Relaxed point defects in Bi4Te3S3 (R3m)

Each is one defect in a periodic cell, named by the atoms that it adds and removes. Nearby atoms may have rearranged, and its site needn't be the most stable one. Unless it was free, the lattice is the bulk crystal's, which may come from another functional.

I in place of one Te atom (Bi28IS21Te20, charge +1), relaxed in r2SCAN+rVV10:
70
Lattice="-8.3935 -7.269 0 2.0984 -10.9034 0 0 -2.423 19.8775" pbc="T T T"
Bi -4.201 -14.533 0.118
Bi -6.302 -10.901 0.118
Bi -2.104 -10.898 0.119
Bi 2.094 -10.898 0.117
Bi -4.203 -7.266 0.116
Bi -0.006 -7.268 0.118
Bi -2.104 -3.629 0.118
S -6.309 -13.323 1.463
S -2.112 -13.317 1.465
S -4.21 -9.686 1.462
S -0.011 -9.684 1.467
S -6.306 -6.052 1.464
S -2.112 -6.052 1.46
S -0.013 -2.416 1.464
Te -6.274 -15.765 4.326
Te -4.183 -12.122 4.312
Te 0.028 -12.115 4.327
Te -6.276 -8.486 4.323
Te -2.093 -8.483 4.301
Te -4.174 -4.853 4.304
Te 0.019 -4.86 4.301
Bi -6.292 -18.176 6.147
Bi -4.203 -14.559 6.076
Bi -6.307 -10.887 6.068
Bi -2.078 -10.901 6.069
Bi -0.029 -7.275 6.112
Bi -4.189 -7.244 6.119
Bi -2.078 -3.656 6.11
S -4.194 -16.961 7.91
S 0 -9.695 7.898
S -2.096 -6.056 7.904
S -0.005 -2.431 7.908
S -6.289 -13.399 7.961
S -2.031 -13.286 7.961
S -4.255 -9.664 7.959
Bi -0.099 -12.178 9.549
Bi -6.19 -8.541 9.547
Bi -6.292 -15.625 9.55
Bi -4.191 -12.11 9.71
Bi -2.057 -8.472 9.669
Bi -4.2 -4.878 9.671
Bi -0.016 -4.823 9.674
I -6.3 -18.166 11.52
Te -4.22 -14.548 11.471
Te -6.314 -10.882 11.483
Te -2.091 -10.897 11.483
Te -4.214 -7.283 11.47
Te 0.002 -7.258 11.479
Te -2.129 -3.621 11.47
Te -4.178 -16.962 14.66
Te -6.281 -13.336 14.654
Te -2.084 -13.332 14.653
Te -4.181 -9.696 14.656
Te 0.016 -9.698 14.659
Te -2.082 -6.064 14.651
Te 0.015 -2.428 14.654
Bi -6.297 -15.753 16.468
Bi -2.098 -15.75 16.466
Bi -4.2 -12.118 16.463
Bi -0.002 -12.119 16.469
Bi -6.298 -8.483 16.469
Bi -2.104 -8.481 16.467
Bi -0.004 -4.851 16.466
S -6.299 -18.169 18.243
S -4.199 -14.533 18.243
S -0.001 -14.533 18.245
S -6.3 -10.902 18.243
S -2.105 -10.899 18.241
S -4.201 -7.263 18.244
S -0.006 -7.265 18.244

I in place of one Te atom (Bi28IS21Te20, charge +1), relaxed in HSE06:
70
Lattice="-8.3935 -7.269 0 2.0984 -10.9034 0 0 -2.423 19.8775" pbc="T T T"
Bi -4.2 -14.534 0.094
Bi -6.301 -10.899 0.094
Bi -2.103 -10.9 0.094
Bi 2.095 -10.9 0.093
Bi -4.2 -7.266 0.091
Bi -0.004 -7.266 0.091
Bi -2.103 -3.631 0.093
S -6.31 -13.321 1.409
S -2.113 -13.318 1.414
S -4.209 -9.686 1.411
S -0.013 -9.681 1.412
S -6.306 -6.052 1.412
S -2.112 -6.051 1.411
S -0.015 -2.416 1.413
Te -6.272 -15.761 4.382
Te -4.187 -12.123 4.362
Te 0.023 -12.118 4.379
Te -6.285 -8.486 4.379
Te -2.093 -8.472 4.357
Te -4.174 -4.854 4.359
Te 0.009 -4.863 4.354
Bi -4.203 -14.566 6.1
Bi -6.313 -10.887 6.093
Bi -2.072 -10.899 6.092
Bi -0.03 -7.28 6.141
Bi -4.19 -7.243 6.147
Bi -2.074 -3.658 6.14
Bi -6.297 -18.174 6.177
S -4.194 -16.966 7.921
S 0.002 -9.692 7.911
S -2.093 -6.057 7.908
S -0.007 -2.428 7.92
S -6.29 -13.416 7.979
S -2.016 -13.278 7.977
S -4.266 -9.658 7.976
Bi -0.106 -12.185 9.55
Bi -6.176 -8.544 9.547
Bi -6.285 -15.613 9.554
Bi -4.19 -12.112 9.708
Bi -2.053 -8.468 9.667
Bi -4.197 -4.88 9.668
Bi -0.017 -4.823 9.672
Te -4.207 -14.534 11.447
Te -6.305 -10.898 11.444
Te -2.102 -10.902 11.445
Te -4.192 -7.286 11.435
Te 0.008 -7.247 11.443
Te -2.132 -3.631 11.44
I -6.3 -18.167 11.505
Te -4.182 -16.964 14.692
Te -6.284 -13.33 14.681
Te -2.088 -13.331 14.679
Te -4.186 -9.696 14.679
Te 0.005 -9.692 14.69
Te -2.089 -6.061 14.68
Te 0.01 -2.432 14.69
Bi -6.299 -15.752 16.466
Bi -2.1 -15.751 16.467
Bi -4.2 -12.119 16.461
Bi -0.004 -12.119 16.465
Bi -6.298 -8.487 16.466
Bi -2.105 -8.483 16.466
Bi -0.004 -4.853 16.465
S -6.298 -18.169 18.228
S -4.199 -14.53 18.23
S 0.001 -14.531 18.231
S -6.299 -10.9 18.23
S -2.103 -10.899 18.227
S -4.201 -7.262 18.23
S -0.005 -7.261 18.231

I in place of one Te atom (Bi28IS21Te20, atomic moments summing to 0.6 μB), loosely relaxed in HSE06:
70
Lattice="-8.3935 -7.269 0 2.0984 -10.9034 0 0 -2.423 19.8775" pbc="T T T"
Bi -4.205 -14.529 0.098
Bi -6.306 -10.896 0.098
Bi -2.107 -10.895 0.098
Bi 2.089 -10.894 0.098
Bi -4.206 -7.263 0.095
Bi -0.01 -7.264 0.096
Bi -2.109 -3.627 0.098
S -6.311 -13.324 1.413
S -2.113 -13.319 1.417
S -4.208 -9.688 1.413
S -0.012 -9.686 1.419
S -6.306 -6.053 1.415
S -2.113 -6.057 1.414
S -0.016 -2.42 1.416
Te -6.267 -15.753 4.344
Te -4.182 -12.12 4.324
Te 0.028 -12.11 4.339
Te -6.279 -8.483 4.343
Te -2.086 -8.466 4.323
Te 0.015 -4.852 4.317
Te -4.17 -4.847 4.322
Bi -6.293 -18.167 6.145
Bi -4.202 -14.554 6.075
Bi -6.309 -10.883 6.064
Bi -2.073 -10.893 6.064
Bi -0.024 -7.269 6.113
Bi -4.188 -7.236 6.117
Bi -2.075 -3.649 6.11
S -4.19 -16.958 7.899
S -4.255 -9.655 7.948
S 0.001 -9.686 7.887
S -2.096 -6.051 7.888
S -0.005 -2.419 7.896
S -6.288 -13.395 7.952
S -2.024 -13.277 7.951
Bi -6.285 -15.598 9.529
Bi -0.108 -12.177 9.529
Bi -6.172 -8.537 9.522
Bi -2.055 -8.461 9.647
Bi -4.197 -4.87 9.648
Bi -4.193 -12.104 9.681
Bi -0.014 -4.814 9.65
Te -4.209 -14.524 11.422
Te -6.303 -10.886 11.419
Te -2.103 -10.894 11.417
Te -4.198 -7.277 11.417
Te 0.005 -7.242 11.422
Te -2.134 -3.619 11.417
I -6.299 -18.158 11.48
Te -4.183 -16.963 14.719
Te -6.278 -13.332 14.716
Te -2.086 -13.332 14.709
Te -4.184 -9.692 14.714
Te 0.014 -9.692 14.713
Te -2.084 -6.058 14.714
Te 0.016 -2.423 14.719
Bi -6.305 -15.75 16.51
Bi -2.108 -15.75 16.509
Bi -4.206 -12.115 16.504
Bi -0.013 -12.116 16.509
Bi -6.305 -8.482 16.512
Bi -2.11 -8.481 16.509
Bi -0.01 -4.848 16.506
S -6.296 -18.172 18.24
S -4.196 -14.53 18.241
S 0.005 -14.535 18.243
S -6.296 -10.902 18.24
S -2.102 -10.9 18.239
S -4.199 -7.264 18.242
S -0.003 -7.265 18.243

Sn in place of one Bi atom (Bi27S21SnTe21, charge +1), relaxed in r2SCAN+rVV10:
70
Lattice="-8.3935 -7.269 0 2.0984 -10.9034 0 0 -2.423 19.8775" pbc="T T T"
Bi -4.201 -14.54 0.128
Bi -6.306 -10.904 0.126
Bi -2.108 -10.905 0.126
Bi 2.091 -10.904 0.126
Bi -4.207 -7.269 0.127
Bi -0.011 -7.273 0.129
Bi -2.104 -3.637 0.125
S -6.3 -13.322 1.473
S -2.121 -13.325 1.473
S -4.22 -9.691 1.467
S -0.028 -9.683 1.477
S -6.307 -6.065 1.476
S -2.111 -6.057 1.472
S -0.011 -2.423 1.471
Te -6.273 -15.766 4.306
Te -4.161 -12.106 4.332
Te 0.018 -12.121 4.325
Te -2.11 -8.484 4.327
Te -4.161 -4.869 4.312
Te 0.047 -4.843 4.318
Te -6.276 -8.512 4.36
Bi -6.309 -18.163 6.128
Bi -4.181 -14.559 6.095
Bi -6.296 -10.882 6.131
Bi -2.112 -10.936 6.102
Bi -4.161 -7.274 6.114
Bi 0.015 -7.268 6.102
Bi -2.084 -3.638 6.114
S -2.089 -13.326 7.891
S -4.196 -9.678 7.902
S -2.089 -6.065 7.898
S 0.013 -2.43 7.901
S -4.403 -16.824 8.006
S -6.3 -13.577 8
S 0.218 -9.568 8.02
Sn -6.292 -15.745 9.547
Bi -4.171 -12.109 9.64
Bi 0.016 -12.127 9.649
Bi -6.29 -8.485 9.649
Bi 0.001 -4.861 9.646
Bi -4.187 -4.84 9.627
Bi -2.103 -8.471 9.656
Te -6.299 -18.058 11.367
Te -4.295 -14.582 11.354
Te 0.077 -7.322 11.386
Te -6.309 -10.887 11.457
Te -2.11 -10.917 11.467
Te -4.194 -7.256 11.472
Te -2.119 -3.644 11.459
Te -2.096 -13.348 14.647
Te -2.079 -6.073 14.645
Te 0.013 -2.42 14.638
Te -4.184 -16.962 14.655
Te -6.281 -13.337 14.655
Te -4.187 -9.703 14.656
Te 0.014 -9.703 14.652
Bi -6.301 -15.758 16.475
Bi -2.101 -15.758 16.474
Bi -4.201 -12.123 16.473
Bi -0.005 -12.123 16.465
Bi -6.305 -8.485 16.471
Bi -2.104 -8.488 16.472
Bi -0.008 -4.852 16.464
S -6.311 -18.18 18.248
S -4.197 -14.552 18.246
S -0.015 -7.259 18.246
S -0.01 -14.536 18.258
S -6.308 -10.9 18.254
S -2.099 -10.901 18.251
S -4.201 -7.27 18.253

Sn in place of one Bi atom (Bi63S48SnTe48, atomic moments summing to 0.6 μB), relaxed in r2SCAN+rVV10:
160
Lattice="-16.7869 0 0 -8.3935 -14.5379 0 -8.3935 4.846 19.8775" pbc="T T T"
Bi -23.082 -10.902 0.11
Bi -18.886 -10.903 0.112
Bi -14.69 -10.903 0.112
Bi -10.494 -10.903 0.11
Bi -20.985 -7.269 0.109
Bi -16.788 -7.27 0.111
Bi -12.591 -7.269 0.109
Bi -8.395 -7.268 0.108
Bi -18.887 -3.636 0.11
Bi -14.689 -3.636 0.11
Bi -10.492 -3.635 0.109
Bi -6.297 -3.635 0.108
Bi -16.788 0 0.111
Bi -12.59 0 0.11
Bi -8.395 0 0.11
Bi -4.199 0 0.11
S -23.08 -13.326 1.446
S -18.884 -13.326 1.447
S -14.689 -13.326 1.447
S -10.493 -13.326 1.446
S -20.982 -9.691 1.446
S -12.591 -9.691 1.446
S -8.393 -9.69 1.446
S -18.885 -6.059 1.446
S -14.688 -6.059 1.446
S -10.492 -6.058 1.445
S -6.294 -6.058 1.445
S -16.787 -2.425 1.446
S -12.588 -2.424 1.446
S -8.392 -2.423 1.445
S -4.198 -2.424 1.446
S -16.786 -9.692 1.453
Te -25.171 -12.113 4.365
Te -20.968 -12.114 4.372
Te -16.776 -12.125 4.395
Te -12.583 -12.112 4.369
Te -23.066 -8.481 4.372
Te -18.883 -8.476 4.393
Te -14.671 -8.474 4.394
Te -10.487 -8.478 4.372
Te -20.97 -4.854 4.368
Te -16.775 -4.851 4.371
Te -12.581 -4.852 4.37
Te -8.383 -4.846 4.357
Te -18.877 -1.213 4.365
Te -14.676 -1.214 4.365
Te -10.475 -1.206 4.371
Te -6.29 -1.204 4.367
Bi -23.071 -10.906 6.169
Bi -18.876 -10.909 6.184
Bi -14.672 -10.906 6.184
Bi -10.48 -10.904 6.168
Bi -20.983 -7.266 6.185
Bi -16.775 -7.267 6.185
Bi -12.568 -7.263 6.186
Bi -8.381 -7.265 6.168
Bi -18.875 -3.639 6.166
Bi -14.673 -3.638 6.168
Bi -10.473 -3.64 6.168
Bi -6.287 -3.638 6.162
Bi -16.776 -0.003 6.164
Bi -12.576 -0.005 6.168
Bi -8.381 -0.016 6.187
Bi -4.187 -0.003 6.166
S -25.168 -9.694 7.953
S -20.975 -9.695 7.957
S -16.774 -9.695 7.962
S -12.573 -9.695 7.959
S -18.875 -6.057 7.958
S -14.673 -6.057 7.96
S -23.136 -6.017 7.974
S -10.412 -6.018 7.976
S -8.379 -2.508 7.974
S -20.971 -2.425 7.951
S -16.774 -2.426 7.953
S -12.575 -2.427 7.954
S -18.873 1.209 7.953
S -14.676 1.207 7.953
S -10.48 1.203 7.958
S -6.279 1.206 7.958
Sn -8.381 -4.847 9.642
Bi -25.163 -12.118 9.68
Bi -20.966 -12.117 9.683
Bi -16.77 -12.121 9.688
Bi -12.574 -12.117 9.686
Bi -23.078 -8.473 9.695
Bi -18.871 -8.481 9.688
Bi -14.669 -8.482 9.69
Bi -10.464 -8.475 9.696
Bi -20.98 -4.84 9.693
Bi -16.772 -4.848 9.687
Bi -12.563 -4.842 9.696
Bi -18.869 -1.215 9.681
Bi -14.672 -1.216 9.681
Bi -10.474 -1.228 9.696
Bi -6.278 -1.227 9.695
Te -27.257 -10.905 11.502
Te -23.066 -10.906 11.5
Te -18.869 -10.909 11.502
Te -14.671 -10.909 11.503
Te -20.969 -7.271 11.503
Te -16.77 -7.274 11.504
Te -12.571 -7.273 11.507
Te -25.163 -7.212 11.46
Te -23.121 -3.671 11.456
Te -10.422 -3.667 11.46
Te -18.874 -3.638 11.503
Te -14.669 -3.638 11.505
Te -20.967 -0.01 11.503
Te -16.77 -0.005 11.501
Te -12.573 -0.008 11.503
Te -8.376 -0.007 11.506
Te -29.378 -9.69 14.64
Te -25.181 -9.681 14.632
Te -20.985 -9.69 14.639
Te -16.788 -9.69 14.641
Te -27.281 -6.056 14.639
Te -23.082 -6.056 14.639
Te -18.887 -6.055 14.639
Te -14.689 -6.055 14.64
Te -25.182 -2.42 14.64
Te -20.993 -2.427 14.631
Te -16.789 -2.423 14.636
Te -12.585 -2.424 14.632
Te -23.083 1.213 14.64
Te -18.888 1.214 14.636
Te -14.688 1.214 14.637
Te -10.493 1.213 14.64
Bi -18.889 -1.212 16.445
Bi -14.687 -1.213 16.447
Bi -16.788 2.427 16.447
Bi -27.277 -8.478 16.452
Bi -23.083 -8.478 16.451
Bi -18.886 -8.479 16.453
Bi -14.687 -8.479 16.453
Bi -25.18 -4.845 16.451
Bi -20.985 -4.844 16.451
Bi -16.787 -4.845 16.453
Bi -12.588 -4.844 16.451
Bi -23.082 -1.212 16.452
Bi -10.491 -1.212 16.451
Bi -20.984 2.424 16.453
Bi -12.59 2.424 16.453
Bi -8.393 2.424 16.453
S -29.379 -7.267 18.228
S -25.182 -7.266 18.228
S -20.986 -7.267 18.228
S -16.789 -7.267 18.228
S -27.28 -3.634 18.228
S -23.085 -3.634 18.228
S -18.887 -3.632 18.227
S -14.691 -3.632 18.227
S -25.183 0.001 18.228
S -20.984 0.001 18.227
S -16.789 0.002 18.22
S -12.594 0.001 18.226
S -23.084 3.636 18.228
S -18.887 3.635 18.227
S -14.692 3.635 18.227
S -10.494 3.636 18.228

Sn in place of one Bi atom (Bi27S21SnTe21, charge +1), relaxed in HSE06:
70
Lattice="-8.3935 -7.269 0 2.0984 -10.9034 0 0 -2.423 19.8775" pbc="T T T"
Bi -4.199 -14.534 0.099
Bi -6.305 -10.903 0.096
Bi -2.106 -10.906 0.094
Bi 2.095 -10.906 0.095
Bi -4.207 -7.27 0.096
Bi -0.013 -7.275 0.098
Bi -2.103 -3.639 0.094
S -6.305 -13.32 1.414
S -2.119 -13.323 1.417
S -4.219 -9.692 1.41
S -0.026 -9.682 1.418
S -6.308 -6.061 1.416
S -2.114 -6.058 1.415
S -0.013 -2.422 1.414
Te -6.281 -15.761 4.357
Te -4.163 -12.099 4.381
Te 0.01 -12.121 4.378
Te -6.28 -8.517 4.416
Te -2.11 -8.482 4.388
Te -4.164 -4.871 4.366
Te 0.041 -4.84 4.377
Bi -4.182 -14.561 6.132
Bi -2.123 -10.945 6.132
Bi -4.149 -7.284 6.144
Bi 0.015 -7.266 6.138
Bi -2.084 -3.641 6.149
Bi -6.312 -18.163 6.16
Bi -6.3 -10.874 6.161
S -2.087 -13.327 7.912
S -4.194 -9.684 7.924
S -2.088 -6.065 7.918
S 0.013 -2.433 7.921
S -4.41 -16.819 8.033
S -6.302 -13.595 8.023
S 0.235 -9.558 8.044
Sn -6.292 -15.746 9.535
Bi -4.162 -12.112 9.645
Bi -4.183 -4.836 9.636
Bi 0.023 -12.124 9.655
Bi -6.291 -8.493 9.658
Bi -2.098 -8.466 9.661
Bi 0.005 -4.865 9.654
Te -6.298 -18.048 11.342
Te -4.304 -14.586 11.317
Te -6.302 -10.901 11.429
Te -2.101 -10.916 11.435
Te -4.19 -7.259 11.437
Te 0.089 -7.322 11.352
Te -2.111 -3.641 11.434
Te -4.186 -16.97 14.688
Te -6.286 -13.333 14.687
Te -2.101 -13.337 14.682
Te -4.19 -9.704 14.681
Te 0.004 -9.7 14.684
Te -2.087 -6.068 14.676
Te 0.008 -2.423 14.676
Bi -6.302 -15.759 16.466
Bi -2.104 -15.756 16.469
Bi -4.203 -12.122 16.466
Bi -0.005 -12.121 16.461
Bi -6.303 -8.49 16.464
Bi -2.106 -8.489 16.465
Bi -0.008 -4.855 16.459
S -6.307 -18.178 18.228
S -4.198 -14.547 18.226
S -0.007 -14.534 18.237
S -6.307 -10.896 18.234
S -2.099 -10.901 18.231
S -4.201 -7.268 18.232
S -0.014 -7.258 18.225

Sn in place of one Bi atom (Bi27S21SnTe21, atomic moments summing to 0.7 μB), relaxed in HSE06:
70
Lattice="-8.3935 -7.269 0 2.0984 -10.9034 0 0 -2.423 19.8775" pbc="T T T"
Bi -4.207 -14.535 0.059
Bi -6.306 -10.899 0.059
Bi -2.11 -10.898 0.06
Bi 2.085 -10.899 0.059
Bi -4.208 -7.265 0.06
Bi -0.011 -7.264 0.057
Bi -2.109 -3.631 0.059
S -6.313 -13.319 1.371
S -2.118 -13.321 1.372
S -4.217 -9.686 1.373
S -0.021 -9.68 1.373
S -6.313 -6.052 1.373
S -2.114 -6.049 1.372
S -0.018 -2.417 1.372
Te -6.265 -15.759 4.404
Te -4.156 -12.107 4.427
Te 0.023 -12.121 4.415
Te -6.266 -8.506 4.443
Te -2.09 -8.478 4.424
Te -4.163 -4.869 4.412
Te 0.044 -4.852 4.418
Bi -6.29 -18.17 6.192
Bi -4.18 -14.544 6.182
Bi -6.281 -10.919 6.218
Bi -2.082 -10.903 6.201
Bi -4.192 -7.272 6.208
Bi 0.017 -7.276 6.188
Bi -2.084 -3.64 6.184
S -2.086 -13.33 7.947
S -4.264 -16.915 7.981
S -6.28 -13.416 7.975
S -4.183 -9.687 7.956
S 0.089 -9.644 7.985
S -2.081 -6.06 7.953
S 0.013 -2.428 7.953
Sn -6.285 -15.746 9.621
Bi -4.173 -12.12 9.676
Bi 0.03 -12.114 9.675
Bi -6.289 -8.472 9.676
Bi -2.071 -8.471 9.678
Bi 0.012 -4.862 9.679
Bi -4.195 -4.841 9.662
Te -6.298 -18.114 11.412
Te -4.244 -14.555 11.402
Te 0.042 -7.289 11.425
Te -2.111 -3.636 11.448
Te -6.299 -10.896 11.453
Te -2.095 -10.902 11.451
Te -4.193 -7.26 11.455
Te -4.186 -16.965 14.634
Te -6.283 -13.33 14.635
Te -2.096 -13.332 14.631
Te -4.187 -9.696 14.631
Te 0.008 -9.692 14.629
Te -2.088 -6.064 14.633
Te 0.008 -2.418 14.629
Bi -6.304 -15.752 16.424
Bi -2.107 -15.751 16.425
Bi -4.206 -12.115 16.427
Bi -0.011 -12.116 16.417
Bi -6.305 -8.483 16.423
Bi -2.106 -8.483 16.424
Bi -0.009 -4.846 16.417
S -6.306 -18.169 18.187
S -4.203 -14.535 18.186
S -0.01 -14.527 18.191
S -6.303 -10.896 18.191
S -2.107 -10.897 18.189
S -4.208 -7.266 18.191
S -0.007 -7.257 18.185

Sn in place of one Bi atom (Bi27S21SnTe21, charge -1), loosely relaxed in HSE06:
70
Lattice="-8.3935 -7.269 0 2.0984 -10.9034 0 0 -2.423 19.8775" pbc="T T T"
Bi -4.207 -14.537 0.055
Bi -6.304 -10.897 0.056
Bi -2.104 -10.898 0.058
Bi 2.087 -10.898 0.056
Bi -4.205 -7.267 0.056
Bi -0.007 -7.261 0.053
Bi -2.111 -3.628 0.057
S -6.317 -13.322 1.364
S -2.11 -13.324 1.366
S -4.211 -9.687 1.369
S -0.01 -9.688 1.366
S -6.31 -6.051 1.364
S -2.113 -6.051 1.364
S -0.017 -2.418 1.365
Te -6.269 -15.757 4.425
Te -4.195 -12.138 4.419
Te 0.024 -12.132 4.43
Te -6.264 -8.472 4.412
Te -2.058 -8.493 4.417
Te -4.172 -4.851 4.428
Te 0.012 -4.861 4.436
Bi -6.281 -18.183 6.203
Bi -4.196 -14.535 6.21
Bi -6.282 -10.916 6.217
Bi -2.095 -10.887 6.224
Bi -4.207 -7.278 6.232
Bi 0.004 -7.285 6.214
Bi -2.097 -3.641 6.209
S -4.149 -17 7.94
S -6.277 -13.268 7.933
S -0.045 -9.726 7.928
S -2.105 -13.342 7.973
S -4.187 -9.699 7.956
S -2.082 -6.068 7.974
S 0.007 -2.416 7.966
Sn -6.284 -15.749 9.638
Bi -4.19 -12.141 9.696
Bi 0.036 -12.102 9.697
Bi -6.304 -8.463 9.691
Bi -2.058 -8.473 9.693
Bi 0.02 -4.874 9.696
Bi -4.216 -4.838 9.699
Te -6.3 -18.165 11.478
Te -4.205 -14.534 11.481
Te -6.299 -10.9 11.475
Te -2.102 -10.894 11.467
Te -4.206 -7.271 11.473
Te -0.006 -7.268 11.485
Te -2.111 -3.639 11.467
Te -4.185 -16.972 14.623
Te -6.28 -13.333 14.623
Te -2.09 -13.335 14.616
Te -4.183 -9.699 14.625
Te 0.013 -9.693 14.62
Te -2.085 -6.071 14.621
Te 0.01 -2.424 14.619
Bi -6.302 -15.752 16.415
Bi -2.102 -15.755 16.41
Bi -4.202 -12.121 16.416
Bi -0.013 -12.121 16.405
Bi -6.302 -8.486 16.413
Bi -2.102 -8.484 16.417
Bi -0.006 -4.846 16.406
S -6.298 -18.167 18.184
S -4.2 -14.532 18.186
S -0.007 -14.53 18.184
S -6.296 -10.903 18.184
S -2.107 -10.904 18.186
S -4.208 -7.267 18.185
S -0.002 -7.267 18.183

Cl in place of one Te atom (Bi28ClS21Te20, charge +1), relaxed in r2SCAN+rVV10:
70
Lattice="-8.3935 -7.269 0 2.0984 -10.9034 0 0 -2.423 19.8775" pbc="T T T"
Bi -6.298 -18.167 0.116
Bi -4.2 -14.532 0.119
Bi -6.304 -10.9 0.116
Bi -2.103 -10.899 0.117
Bi -4.201 -7.266 0.114
Bi -0.007 -7.269 0.117
Bi -2.103 -3.629 0.115
S -6.31 -13.325 1.463
S -2.113 -13.316 1.467
S -4.21 -9.688 1.461
S -0.01 -9.683 1.467
S -6.306 -6.052 1.465
S -2.113 -6.053 1.461
S -0.011 -2.414 1.466
Te -6.271 -15.765 4.34
Te -4.182 -12.128 4.318
Te 0.027 -12.114 4.335
Te -6.275 -8.487 4.337
Te -2.088 -8.477 4.31
Te -4.174 -4.858 4.32
Te 0.012 -4.857 4.31
Bi -4.202 -14.562 6.089
Bi -6.309 -10.889 6.078
Bi -2.077 -10.898 6.078
Bi -0.031 -7.274 6.127
Bi -4.186 -7.245 6.139
Bi -2.076 -3.657 6.125
Bi -6.294 -18.176 6.158
S -4.178 -16.96 7.917
S -0.016 -9.683 7.901
S -2.095 -6.053 7.917
S -0.002 -2.448 7.916
S -6.283 -13.433 7.999
S -2.009 -13.257 7.996
S -4.292 -9.657 7.996
Bi -6.292 -15.665 9.568
Bi -0.067 -12.157 9.563
Bi -6.225 -8.516 9.564
Bi -2.073 -8.469 9.694
Bi -4.19 -4.865 9.697
Bi -0.015 -4.835 9.702
Bi -4.197 -12.114 9.752
Cl -6.304 -18.168 11.114
Te -4.23 -14.576 11.494
Te -6.327 -10.861 11.495
Te -2.071 -10.9 11.5
Te -4.236 -7.271 11.485
Te 0.012 -7.293 11.491
Te -2.109 -3.592 11.492
Te -4.203 -16.978 14.633
Te 0.041 -9.712 14.635
Te -2.083 -6.063 14.643
Te 0.015 -2.4 14.631
Te -6.278 -13.335 14.655
Te -2.082 -13.331 14.652
Te -4.18 -9.697 14.654
Bi -0.005 -4.84 16.449
Bi -6.297 -15.756 16.463
Bi -2.107 -15.756 16.45
Bi -4.199 -12.118 16.464
Bi 0.001 -12.117 16.465
Bi -6.3 -8.481 16.464
Bi -2.092 -8.485 16.452
S -6.298 -18.169 18.242
S -4.195 -14.533 18.241
S -0.005 -14.539 18.239
S -6.302 -10.904 18.241
S -2.105 -10.896 18.239
S -4.192 -7.265 18.239
S -0.008 -7.256 18.238

Cl in place of one Te atom (Bi28ClS21Te20, charge -1), relaxed in r2SCAN+rVV10:
70
Lattice="-8.3935 -7.269 0 2.0984 -10.9034 0 0 -2.423 19.8775" pbc="T T T"
Bi -4.173 -7.269 0.044
Bi -4.178 -14.544 0.065
Bi -6.278 -10.915 0.087
Bi -2.085 -10.899 0.061
Bi -8.379 -7.27 0.083
Bi 0.008 -7.274 0.074
Bi -2.087 -3.642 0.073
S -6.293 -13.349 1.419
S -2.104 -13.322 1.407
S -4.19 -9.687 1.409
S -0.02 -9.7 1.394
S -6.238 -6.078 1.364
S -2.104 -6.055 1.412
S 0.003 -2.433 1.416
Cl -6.079 -16.411 3.992
Te -0.023 -12.156 4.348
Te -4.255 -12.148 4.409
Te -6.221 -8.514 4.369
Te -1.907 -8.447 4.446
Te 0.024 -4.857 4.438
Te -4.325 -4.819 4.403
Bi -6.299 -18.191 6.055
Bi -4.714 -14.559 6.126
Bi -4.126 -7.22 6.134
Bi -2.218 -3.661 6.134
Bi -2.109 -10.894 6.161
Bi -6.307 -10.838 6.184
Bi 0.324 -7.229 6.24
S -0.043 -2.28 7.869
S -4.254 -16.944 7.951
S -2.16 -13.298 7.989
S -4.176 -9.68 7.967
S -0.018 -9.705 7.977
S -2.165 -6.005 8.004
S -6.259 -13.231 8.084
Bi -2.131 -15.729 9.596
Bi -0.061 -12.084 9.626
Bi -2.124 -8.437 9.645
Bi -6.29 -15.758 9.717
Bi -4.172 -12.075 9.738
Bi -6.317 -8.431 9.659
Bi -0.05 -4.794 9.729
Te -6.332 -18.161 11.492
Te -4.237 -14.508 11.532
Te -6.362 -10.838 11.504
Te -2.1 -10.827 11.521
Te -4.245 -7.233 11.474
Te -0.043 -7.216 11.484
Te -2.187 -3.605 11.477
Te -4.158 -16.974 14.594
Te -6.263 -13.337 14.594
Te -2.064 -13.332 14.589
Te -4.163 -9.7 14.596
Te 0.041 -9.703 14.596
Te -2.067 -6.067 14.593
Te 0.036 -2.439 14.593
Bi -6.275 -15.754 16.404
Bi -2.084 -15.752 16.399
Bi -4.183 -12.12 16.399
Bi 0.013 -12.124 16.408
Bi -6.286 -8.489 16.401
Bi -2.078 -8.485 16.397
Bi 0.014 -4.854 16.405
S -6.288 -18.18 18.185
S -4.192 -14.545 18.174
S 0.018 -14.538 18.183
S -6.292 -10.916 18.179
S -2.065 -10.916 18.153
S -4.174 -7.261 18.169
S 0.006 -7.272 18.185
